Relaxed surfaces of Ti2WO6 (P-31m)

Miller indices refer to the conventional cell with roughly a = 5.0 Å, c = 4.5 Å. A slab's termination, or an adsorbate's site, needn't be the most stable one. Unless it was free, the lattice is the bulk crystal's, which may come from another functional.

A (10-11) slab with CO added as an adsorbate (CO37Ti12W6, net moment 12 μB), relaxed in r2SCAN+U with the first 18 atoms held:
56
Lattice="2.5015 6.1664 0 -7.495 6.1664 0 0 0 23.4128" pbc="T T F"
O -3.557 4.225 6.17
O 1.441 4.227 6.171
O -4.081 6.86 6.482
O 0.913 6.862 6.486
O -0.868 3.343 7.048
Ti -4.881 5.263 6.96
Ti 0.117 5.267 6.962
O -3.366 9.51 7.048
O -6.688 5.853 7.331
O -1.692 5.851 7.336
W -0.112 1.508 7.394
W -2.613 7.673 7.394
Ti -2.522 4.002 7.625
Ti -5.02 10.17 7.624
O -5.85 8.486 8.163
O -0.854 8.487 8.166
O -4.134 4.934 8.576
O 0.865 4.932 8.577
O -0.87 1.364 9.235
O -3.366 7.528 9.234
O -1.702 3.886 9.603
O -4.198 10.053 9.595
Ti -2.55 2.236 9.958
Ti -5.047 8.403 9.953
O -5.886 6.536 10.22
O -0.888 6.535 10.233
W -5.047 4.708 10.452
W -0.052 4.708 10.472
O 0.793 2.882 10.683
O -1.704 9.048 10.685
Ti -2.551 7.177 10.947
Ti -0.045 1.024 10.952
O -3.392 5.527 11.303
O 1.607 5.536 11.311
O -1.724 1.896 11.679
O -4.222 8.057 11.667
O -3.456 10.648 12.327
O -0.941 4.492 12.37
O -6.733 7.09 12.739
O -1.746 7.098 12.749
Ti -2.543 5.386 13.281
Ti -5.084 11.574 13.261
W -4.967 7.893 13.507
W -0.006 7.9 13.504
O -5.9 9.726 13.517
O -3.409 3.558 13.584
O -4.223 6.06 13.852
O 0.78 6.089 13.865
Ti -2.716 10.331 13.944
Ti -0.191 4.122 14.028
O -1.016 2.547 14.426
O -3.521 8.726 14.436
O -4.056 11.35 14.736
O -1.557 5.201 14.762
C 0.755 4.383 16.279
O 1.122 4.634 17.31

A (10-11) slab with CO added as an adsorbate (CO37Ti12W6, net moment 10 μB), relaxed in r2SCAN+U with the first 18 atoms held:
56
Lattice="2.5015 6.1664 0 -7.495 6.1664 0 0 0 23.4128" pbc="T T F"
O -3.557 4.225 6.17
O 1.441 4.227 6.171
O -4.081 6.86 6.482
O 0.913 6.862 6.486
O -0.868 3.343 7.048
Ti -4.881 5.263 6.96
Ti 0.117 5.267 6.962
O -3.366 9.51 7.048
O -6.688 5.853 7.331
O -1.692 5.851 7.336
W -0.112 1.508 7.394
W -2.613 7.673 7.394
Ti -2.522 4.002 7.625
Ti -5.02 10.17 7.624
O -5.85 8.486 8.163
O -0.854 8.487 8.166
O -4.134 4.934 8.576
O 0.865 4.932 8.577
O -0.868 1.356 9.24
O -3.367 7.542 9.237
O -1.708 3.878 9.595
O -4.2 10.069 9.593
Ti -2.585 2.227 9.964
Ti -5.044 8.417 9.989
O -0.899 6.549 10.23
O -5.897 6.552 10.239
W -5.058 4.722 10.439
W -0.071 4.723 10.441
O 0.78 2.894 10.682
O -1.707 9.061 10.692
Ti -0.06 1.046 10.933
Ti -2.598 7.206 10.977
O -3.404 5.53 11.298
O 1.599 5.55 11.302
O -1.723 1.888 11.681
O -4.229 8.06 11.674
O -0.994 4.476 12.318
O -3.479 10.658 12.296
O -6.7 7.096 12.789
O -1.762 7.084 12.753
Ti -5.138 11.509 13.237
Ti -2.583 5.388 13.265
O -5.941 9.781 13.434
W -0.004 7.896 13.512
O -3.429 3.52 13.572
W -5.082 7.857 13.635
O -4.264 5.943 13.847
Ti -0.235 4.137 13.928
O 0.757 6.065 13.851
Ti -2.716 10.366 13.894
O -3.613 8.648 14.347
O -1.023 2.541 14.417
O -1.551 5.18 14.725
O -4.082 11.262 14.72
C -5.886 7.675 15.522
O -6.249 7.622 16.598

A (10-11) slab with CO added as an adsorbate (CO37Ti12W6, net moment 12 μB), relaxed in r2SCAN+U with the first 18 atoms held:
56
Lattice="2.5015 6.1664 0 -7.495 6.1664 0 0 0 23.4128" pbc="T T F"
O -3.557 4.225 6.17
O 1.441 4.227 6.171
O -4.081 6.86 6.482
O 0.913 6.862 6.486
O -0.868 3.343 7.048
Ti -4.881 5.263 6.96
Ti 0.117 5.267 6.962
O -3.366 9.51 7.048
O -6.688 5.853 7.331
O -1.692 5.851 7.336
W -0.112 1.508 7.394
W -2.613 7.673 7.394
Ti -2.522 4.002 7.625
Ti -5.02 10.17 7.624
O -5.85 8.486 8.163
O -0.854 8.487 8.166
O -4.134 4.934 8.576
O 0.865 4.932 8.577
O -0.873 1.359 9.234
O -3.366 7.54 9.238
O -1.708 3.881 9.594
O -4.201 10.063 9.595
Ti -2.571 2.226 9.957
Ti -5.052 8.419 9.987
O -5.891 6.547 10.229
O -0.898 6.546 10.225
W -5.052 4.72 10.445
W -0.071 4.72 10.443
O 0.782 2.889 10.686
O -1.704 9.06 10.689
Ti -0.061 1.022 10.94
Ti -2.586 7.214 10.969
O -3.397 5.536 11.31
O 1.596 5.532 11.303
O -1.726 1.888 11.674
O -4.226 8.064 11.687
O -0.982 4.486 12.325
O -3.477 10.656 12.301
O -1.736 7.089 12.744
O -6.754 7.08 12.753
Ti -2.582 5.415 13.263
Ti -5.086 11.539 13.25
W 0.02 7.9 13.512
O -5.926 9.721 13.528
O -3.397 3.557 13.555
W -5.068 7.87 13.611
O -4.25 6.05 13.842
Ti -0.234 4.161 13.937
O 0.768 6.057 13.857
Ti -2.711 10.289 13.903
O -3.48 8.687 14.322
O -1.011 2.553 14.43
O -1.554 5.192 14.73
O -4.055 11.294 14.716
C -5.862 7.652 15.547
O -6.224 7.582 16.616
